Relaxed crystal structures

TaMo3 (Imma), relaxed in r2SCAN:
{"group": "Imma", "cell": {"a": 3.18, "b": 4.5, "c": 18.056}, "sites": [["Ta", "4e", 0, 0.25, 0.0626], ["Mo", "4e", 0, 0.25, 0.3093], ["Mo", "4e", 0, 0.25, 0.5658], ["Mo", "4e", 0, 0.25, 0.8126]]}

TaW3 (Imma), relaxed in r2SCAN:
{"group": "Imma", "cell": {"a": 3.195, "b": 4.523, "c": 18.089}, "sites": [["Ta", "4e", 0, 0.25, 0.0627], ["W", "4e", 0, 0.25, 0.3099], ["W", "4e", 0, 0.25, 0.5653], ["W", "4e", 0, 0.25, 0.8126]]}

TaMo3 (P4/mmm), relaxed in r2SCAN:
{"group": "P4/mmm", "cell": {"a": 3.182, "c": 6.377}, "sites": [["Ta", "1a", 0, 0, 0], ["Mo", "1b", 0, 0, 0.5], ["Mo", "2h", 0.5, 0.5, 0.2559]]}

TaMo3 (P4/mmm), relaxed in r2SCAN:
{"group": "P4/mmm", "cell": {"a": 4.501, "c": 3.184}, "sites": [["Ta", "1a", 0, 0, 0], ["Mo", "1c", 0.5, 0.5, 0], ["Mo", "2e", 0, 0.5, 0.5]]}
